Relaxed structures from a DFT study of Zr on Ga's site in InGaZnO4 (P2/m)

They can include metastable forms and reference structures, such as a clean host or a free molecule. Learned potentials proposed many of the starting structures, and made any amorphous part.

A periodic cell (Ga23In24O96Zn24Zr, charge +1), relaxed in HSE06:
168
Lattice="-9.4983 3.2922 -8.6329 -2.0037 -9.8765 8.6329 -7.7547 6.5843 8.6329" pbc="T T T"
O -11.445 4.937 -5.417
O -8.619 3.291 -5.293
In -7.623 1.646 -4.3
In -10.485 -0.026 -4.214
In -10.486 3.316 -4.216
O -6.631 -0.006 -3.315
O -12.405 3.302 -3.281
O -9.536 -1.672 -3.166
O -9.536 1.646 -3.156
Zn -12.443 -0.005 -1.289
Zn -6.683 -0.007 -1.327
Ga -3.793 1.636 -1.263
Zn -12.447 3.298 -1.292
Zn -6.683 3.286 -1.32
Zn -12.45 6.596 -1.322
Ga -15.319 8.232 -1.261
Ga -9.543 -1.657 -1.216
Ga -9.542 1.641 -1.212
Ga -9.549 4.949 -1.22
O -10.465 -3.3 -1.033
O -10.456 -0.009 -1.048
O -4.686 -0.027 -1.038
O -10.458 3.295 -1.042
O -7.697 -1.65 -0.921
O -13.469 1.647 -0.932
O -7.694 1.638 -0.921
O -13.471 4.95 -0.927
O -9.531 -4.927 0.932
O -9.536 -1.646 0.929
O -9.54 1.639 0.917
O -3.781 1.634 0.944
O -15.293 4.923 0.924
O -9.54 4.942 0.924
O -15.314 8.231 0.945
O -6.794 -3.299 1.045
O -12.538 0.006 1.03
O -6.794 0 1.047
O -12.544 3.291 1.03
O -6.782 3.285 1.042
O -12.552 6.592 1.041
O -12.534 -3.262 1.051
O -3.868 -1.646 1.068
O -0.992 0.098 1.072
Ga -13.457 -1.628 1.249
Ga -13.456 1.646 1.234
Ga -7.698 1.647 1.24
Ga -13.45 4.939 1.224
Ga -7.697 -4.939 1.251
Zn -10.556 -3.287 1.331
Ga -7.695 -1.648 1.252
Zr -1.94 -1.647 1.259
Zn -10.561 -0.004 1.326
Zn -10.561 3.291 1.292
Zn -10.505 -6.555 1.36
Zn -4.854 -3.332 1.362
Zn -4.854 0.039 1.362
Zn -16.256 6.555 1.359
O -7.702 -4.939 3.195
O -13.454 -1.639 3.192
O -7.697 -1.648 3.195
O -13.46 1.637 3.177
O -7.701 1.643 3.184
O -13.463 4.938 3.168
O -7.691 4.935 3.167
O -13.466 8.244 3.179
O -10.606 -3.294 3.317
O -4.848 -3.289 3.347
O -1.927 -1.646 3.293
O -10.611 -0.006 3.307
O -4.848 -0.002 3.348
O -16.356 3.292 3.319
O -10.606 3.28 3.275
O -4.846 3.289 3.311
O -16.371 6.586 3.34
O -10.606 6.596 3.274
In -9.621 4.938 4.23
In -6.754 -6.584 4.319
In -9.625 -4.934 4.326
In -3.88 -4.944 4.337
In -12.504 -3.28 4.325
In -6.758 -3.296 4.331
In -15.38 -1.643 4.313
In -9.63 -1.646 4.319
In -12.507 0.002 4.32
In -6.76 0.002 4.327
In -15.381 1.644 4.322
In -9.633 1.642 4.293
In -3.879 1.653 4.337
In -12.512 3.281 4.259
In -6.75 3.291 4.296
In -15.374 4.932 4.326
In -12.512 6.596 4.255
In -3.904 -1.646 4.401
O -8.65 -6.584 5.326
O -2.904 -6.599 5.322
O -14.404 -3.282 5.328
O -8.656 -3.29 5.325
O -14.405 0.001 5.323
O -8.662 0.007 5.317
O -14.386 3.289 5.316
O -8.665 3.305 5.282
O -5.805 -8.247 5.428
O -2.906 -3.302 5.352
O -11.558 -1.638 5.445
O -17.312 1.636 5.442
O -11.557 1.662 5.428
O -5.817 1.656 5.447
O -11.553 4.938 5.356
O -11.546 -4.914 5.469
O -5.81 -4.947 5.45
O -5.826 -1.646 5.463
Zn -8.688 3.257 7.233
Ga -11.583 4.938 7.229
Zn -8.685 6.619 7.234
Zn -2.943 -6.582 7.308
Zn -8.694 -3.293 7.311
Zn -14.45 0.004 7.309
Zn -8.699 -0.006 7.303
Zn -14.441 3.29 7.304
Ga -5.807 -4.946 7.394
Ga -11.557 -1.634 7.389
Ga -5.818 -1.648 7.41
Ga -17.308 1.645 7.385
Ga -5.817 1.647 7.389
Ga -11.551 1.656 7.37
O -6.706 -6.603 7.595
O -12.472 -3.28 7.604
O -6.718 -3.302 7.596
O -18.233 0 7.592
O -12.465 0.018 7.589
O -6.725 0.003 7.592
O -12.443 3.319 7.594
O -6.735 3.299 7.593
O -3.96 -8.237 7.703
O -9.706 -4.944 7.712
O -3.967 -4.946 7.707
O -15.486 -1.637 7.711
O -9.716 -1.649 7.699
O -15.466 1.651 7.697
O -9.714 1.651 7.7
O -9.752 4.938 7.686
O -5.797 -4.942 9.564
O -11.546 -1.632 9.556
O -5.8 -1.65 9.556
O -11.539 1.655 9.574
O -8.791 -3.297 9.672
O -14.547 0.003 9.669
O -8.789 -0.031 9.679
O -8.749 3.193 9.705
Ga -3.954 -8.158 9.91
Ga -9.695 -4.944 9.853
Zn -12.571 -3.28 9.919
Ga -9.708 -1.666 9.873
Ga -15.464 -1.639 9.863
Ga -9.707 1.572 9.908
Zn -6.811 -6.587 9.954
Zn -6.815 -3.297 9.954
Zn -12.57 0.004 9.953
Zn -6.813 -0.01 9.965
O -9.707 -1.65 11.819
O -9.702 1.647 11.847
O -6.854 -3.291 11.941
O -12.612 0.008 11.942
In -8.754 -3.295 12.929
In -11.636 -1.644 12.925
In -8.756 -0.012 12.957
O -10.668 -3.309 13.916
O -7.818 -4.939 14.066

A periodic cell (Ga23In24O96Zn24Zr, charge +1), relaxed in DD-r2SCAN (24.7% exact exchange):
168
Lattice="-9.4467 3.2725 -8.5453 -1.9887 -9.8174 8.5453 -7.7065 6.545 8.5453" pbc="T T T"
O -11.379 4.906 -5.363
O -8.573 3.272 -5.24
In -7.581 1.637 -4.253
In -10.426 -0.027 -4.163
In -10.427 3.299 -4.164
O -6.595 -0.005 -3.274
O -12.336 3.285 -3.238
O -9.482 -1.664 -3.127
O -9.482 1.636 -3.117
Zn -12.37 -0.004 -1.263
Zn -6.644 -0.005 -1.301
Zn -12.373 3.279 -1.266
Zn -6.644 3.268 -1.296
Zn -12.376 6.557 -1.298
Ga -9.49 -1.648 -1.195
Ga -9.489 1.632 -1.19
Ga -3.774 1.628 -1.24
Ga -9.496 4.921 -1.199
Ga -15.231 8.182 -1.238
O -10.405 -3.28 -1.015
O -10.395 -0.009 -1.032
O -4.662 -0.022 -1.021
O -10.397 3.277 -1.026
O -7.654 -1.64 -0.909
O -13.393 1.638 -0.923
O -7.652 1.63 -0.909
O -13.394 4.921 -0.915
O -9.474 -4.896 0.927
O -9.479 -1.635 0.923
O -9.485 1.631 0.913
O -3.758 1.625 0.938
O -15.2 4.891 0.92
O -9.483 4.913 0.921
O -15.223 8.182 0.939
O -6.755 -3.278 1.034
O -12.461 -3.239 1.04
O -3.85 -1.636 1.039
O -12.465 0.008 1.02
O -6.756 0.001 1.036
O -12.47 3.272 1.021
O -6.744 3.266 1.032
O -12.479 6.553 1.032
O -0.98 0.104 1.052
Ga -7.649 -4.91 1.234
Ga -13.377 -1.616 1.233
Ga -7.649 -1.637 1.236
Zr -1.924 -1.637 1.247
Ga -13.376 1.637 1.222
Ga -7.653 1.638 1.226
Ga -13.369 4.91 1.211
Zn -10.442 -6.514 1.341
Zn -10.496 -3.266 1.312
Zn -4.827 -3.312 1.341
Zn -10.501 -0.004 1.309
Zn -4.828 0.04 1.341
Zn -10.501 3.272 1.279
Zn -16.16 6.514 1.341
O -13.381 1.628 3.147
O -13.384 4.908 3.138
O -7.645 4.905 3.138
O -13.387 8.195 3.148
O -7.655 -4.909 3.162
O -13.374 -1.628 3.16
O -7.652 -1.638 3.162
O -7.655 1.633 3.153
O -10.543 3.261 3.245
O -10.544 6.556 3.244
O -10.543 -3.274 3.283
O -4.817 -3.266 3.311
O -1.916 -1.636 3.271
O -10.548 -0.005 3.275
O -4.817 -0.005 3.312
O -16.259 3.272 3.285
O -4.817 3.269 3.277
O -16.277 6.546 3.306
In -12.437 3.262 4.224
In -9.565 4.909 4.197
In -12.438 6.556 4.219
In -6.713 -6.544 4.278
In -9.567 -4.904 4.285
In -3.856 -4.914 4.295
In -12.43 -3.259 4.283
In -6.717 -3.276 4.288
In -15.29 -1.633 4.272
In -9.573 -1.636 4.279
In -12.433 0.002 4.281
In -6.719 0.002 4.285
In -15.291 1.634 4.283
In -9.576 1.633 4.255
In -3.855 1.643 4.295
In -6.709 3.271 4.257
In -15.283 4.903 4.285
In -3.881 -1.636 4.367
O -8.612 3.284 5.237
O -2.884 -6.558 5.274
O -8.599 -6.544 5.278
O -14.318 -3.262 5.279
O -8.603 -3.27 5.277
O -2.888 -3.284 5.306
O -14.32 0 5.277
O -8.609 0.007 5.27
O -14.301 3.269 5.271
O -11.487 4.909 5.314
O -5.771 -8.196 5.38
O -11.476 -4.881 5.419
O -5.775 -4.916 5.4
O -11.49 -1.628 5.397
O -5.793 -1.636 5.414
O -17.211 1.626 5.394
O -5.781 1.644 5.397
O -11.488 1.651 5.381
Zn -2.921 -6.539 7.244
Zn -8.639 -3.275 7.248
Zn -14.361 0.003 7.247
Zn -8.644 -0.009 7.241
Zn -8.632 3.234 7.175
Zn -14.353 3.27 7.242
Ga -11.518 4.909 7.176
Zn -8.63 6.583 7.176
Ga -5.773 -4.916 7.327
Ga -11.489 -1.626 7.323
Ga -5.784 -1.639 7.345
Ga -17.206 1.635 7.32
Ga -11.484 1.644 7.306
Ga -5.78 1.636 7.323
O -6.665 -6.562 7.526
O -12.397 -3.261 7.534
O -6.677 -3.282 7.526
O -18.122 -0.001 7.522
O -12.39 0.017 7.52
O -6.683 0.003 7.523
O -12.37 3.295 7.524
O -6.69 3.277 7.523
O -3.937 -8.183 7.627
O -9.649 -4.914 7.636
O -3.944 -4.914 7.632
O -15.393 -1.629 7.636
O -9.659 -1.641 7.624
O -15.375 1.64 7.622
O -9.657 1.636 7.626
O -9.691 4.908 7.602
O -5.758 -4.912 9.473
O -11.474 -1.623 9.465
O -5.76 -1.64 9.464
O -11.466 1.646 9.481
O -8.736 -3.278 9.575
O -14.459 0.003 9.571
O -8.734 -0.034 9.58
O -8.688 3.167 9.597
Ga -3.925 -8.106 9.804
Zn -6.77 -6.547 9.848
Ga -9.634 -4.915 9.755
Zn -12.496 -3.261 9.818
Zn -6.774 -3.278 9.849
Ga -9.646 -1.658 9.771
Ga -15.369 -1.629 9.762
Zn -12.495 0.003 9.847
Ga -9.645 1.56 9.802
Zn -6.771 -0.01 9.859
O -9.646 -1.64 11.7
O -9.639 1.64 11.726
O -6.809 -3.271 11.821
O -12.534 0.009 11.82
In -8.699 -3.276 12.803
In -11.564 -1.634 12.798
In -8.701 -0.012 12.828
O -10.6 -3.287 13.784
O -7.767 -4.91 13.931

A periodic cell (Ga23In24O96Zn24Zr, charge +1), relaxed in r2SCAN:
168
Lattice="-9.5138 3.2959 -8.5977 -2.0024 -9.8877 8.5977 -7.7605 6.5918 8.5977" pbc="T T T"
O -11.462 4.94 -5.399
O -8.634 3.294 -5.278
In -7.635 1.648 -4.279
In -10.5 -0.027 -4.188
In -10.501 3.322 -4.19
O -6.641 -0.005 -3.287
O -12.424 3.309 -3.25
O -9.548 -1.677 -3.143
O -9.548 1.648 -3.133
Zn -12.458 -0.005 -1.268
Zn -6.69 -0.006 -1.306
Zn -12.462 3.303 -1.27
Zn -6.691 3.291 -1.301
Zn -12.465 6.604 -1.303
Ga -9.558 -1.659 -1.198
Ga -9.557 1.643 -1.194
Ga -3.801 1.639 -1.242
Ga -9.564 4.956 -1.203
Ga -15.341 8.241 -1.24
O -10.485 -3.303 -1.014
O -10.474 -0.009 -1.033
O -4.698 -0.026 -1.019
O -10.475 3.3 -1.027
O -7.705 -1.652 -0.911
O -13.486 1.649 -0.925
O -7.702 1.64 -0.912
O -13.487 4.957 -0.918
O -9.544 -4.932 0.93
O -9.548 -1.647 0.928
O -9.553 1.641 0.917
O -3.788 1.638 0.938
O -15.313 4.928 0.923
O -9.552 4.948 0.925
O -15.333 8.24 0.941
O -12.544 -3.263 1.042
O -6.795 -3.302 1.034
O -12.548 0.007 1.021
O -6.795 0 1.036
O -12.554 3.296 1.022
O -6.785 3.29 1.033
O -12.562 6.6 1.033
O -3.875 -1.648 1.051
O -0.984 0.103 1.061
Ga -7.702 -4.945 1.237
Ga -13.471 -1.629 1.237
Ga -7.7 -1.649 1.24
Ga -13.47 1.649 1.225
Ga -7.704 1.649 1.229
Ga -13.464 4.946 1.214
Zn -10.517 -6.563 1.346
Zn -10.569 -3.29 1.317
Zn -4.857 -3.334 1.344
Zr -1.935 -1.648 1.255
Zn -10.575 -0.004 1.314
Zn -4.858 0.039 1.345
Zn -10.574 3.295 1.282
Zn -16.276 6.563 1.346
O -7.709 -4.945 3.178
O -13.47 -1.639 3.177
O -7.705 -1.65 3.178
O -13.476 1.639 3.163
O -7.709 1.644 3.168
O -13.48 4.944 3.154
O -7.699 4.941 3.153
O -13.482 8.254 3.165
O -10.617 -3.298 3.296
O -4.85 -3.29 3.324
O -1.93 -1.648 3.292
O -10.623 -0.006 3.288
O -4.85 -0.005 3.325
O -16.374 3.296 3.298
O -10.618 3.283 3.257
O -4.85 3.293 3.29
O -16.392 6.594 3.32
O -10.618 6.603 3.255
In -12.525 3.285 4.248
In -9.634 4.944 4.22
In -12.526 6.603 4.244
In -6.76 -6.591 4.305
In -9.635 -4.94 4.31
In -3.883 -4.949 4.321
In -12.518 -3.283 4.308
In -6.764 -3.299 4.313
In -15.398 -1.645 4.3
In -9.64 -1.648 4.304
In -12.52 0.002 4.308
In -6.766 0.002 4.31
In -15.399 1.646 4.309
In -9.643 1.644 4.279
In -3.882 1.655 4.322
In -6.756 3.295 4.282
In -15.391 4.938 4.311
In -3.907 -1.648 4.392
O -8.659 -6.59 5.318
O -2.905 -6.606 5.313
O -14.42 -3.285 5.319
O -8.663 -3.293 5.316
O -2.91 -3.308 5.347
O -14.421 0.001 5.316
O -8.67 0.007 5.308
O -14.402 3.293 5.31
O -8.673 3.308 5.273
O -11.568 4.944 5.345
O -5.81 -8.256 5.417
O -5.815 -4.951 5.436
O -11.57 -1.64 5.432
O -5.833 -1.648 5.45
O -17.332 1.638 5.43
O -11.568 1.664 5.418
O -5.822 1.657 5.433
O -11.557 -4.916 5.455
Zn -8.695 3.259 7.218
Ga -11.597 4.944 7.22
Zn -8.692 6.628 7.22
Zn -2.942 -6.587 7.292
Zn -8.7 -3.297 7.294
Zn -14.463 0.003 7.295
Zn -8.705 -0.008 7.287
Zn -14.454 3.294 7.29
Ga -5.814 -4.951 7.376
Ga -5.826 -1.65 7.392
Ga -11.571 -1.637 7.371
Ga -17.329 1.647 7.369
Ga -5.824 1.649 7.371
Ga -11.565 1.657 7.356
O -6.716 -6.609 7.576
O -12.49 -3.284 7.585
O -6.729 -3.305 7.577
O -18.258 0 7.576
O -12.482 0.018 7.57
O -6.736 0.003 7.574
O -12.461 3.322 7.578
O -6.746 3.302 7.576
O -9.756 4.943 7.645
O -3.959 -8.244 7.68
O -3.968 -4.951 7.682
O -9.714 -4.949 7.684
O -9.723 -1.652 7.673
O -15.5 -1.64 7.684
O -15.481 1.653 7.672
O -9.72 1.65 7.678
O -5.802 -4.947 9.528
O -5.804 -1.652 9.52
O -11.557 -1.634 9.519
O -11.551 1.656 9.534
O -8.792 -3.301 9.628
O -14.555 0.002 9.623
O -8.79 -0.033 9.634
O -8.746 3.192 9.66
Ga -9.7 -4.949 9.81
Ga -9.713 -1.669 9.826
Ga -15.476 -1.641 9.818
Ga -3.952 -8.166 9.859
Zn -6.817 -6.594 9.906
Zn -12.583 -3.284 9.873
Zn -6.821 -3.301 9.907
Zn -12.583 0.003 9.905
Zn -6.818 -0.01 9.917
Ga -9.712 1.572 9.858
O -9.714 -1.652 11.768
O -9.708 1.651 11.796
O -6.856 -3.294 11.887
O -12.623 0.009 11.886
In -8.76 -3.299 12.881
In -11.645 -1.646 12.876
In -8.762 -0.012 12.906
O -10.676 -3.311 13.872
O -7.822 -4.945 14.019
